Relaxed crystal structures

ZnGa2S4 (P-3m1), relaxed in r2SCAN:
{"group": "P-3m1", "cell": {"a": 7.109, "c": 6.285}, "sites": [["Ga", "1a", 0, 0, 0], ["Ga", "3e", 0.5, 0, 0], ["Zn", "2d", "1/3", "2/3", 0.5751], ["S", "2d", "1/3", "2/3", 0.2212], ["S", "6i", 0.8293, 0.1707, 0.2147]]}

ZnGa2S4 (Fd-3m), relaxed in PBEsol:
{"group": "Fd-3m", "origin": 2, "cell": {"a": 10.087}, "sites": [["Zn", "8a", 0.125, 0.125, 0.125], ["Ga", "16d", 0.5, 0.5, 0.5], ["S", "32e", 0.2582, 0.2582, 0.2582]]}

ZnGa2S4 (P-42m), relaxed in PBEsol:
{"group": "P-42m", "cell": {"a": 5.159, "c": 5.325}, "sites": [["Zn", "1a", 0, 0, 0], ["Ga", "2f", 0.5, 0, 0.5], ["S", "4n", 0.2654, 0.2654, 0.2402]]}
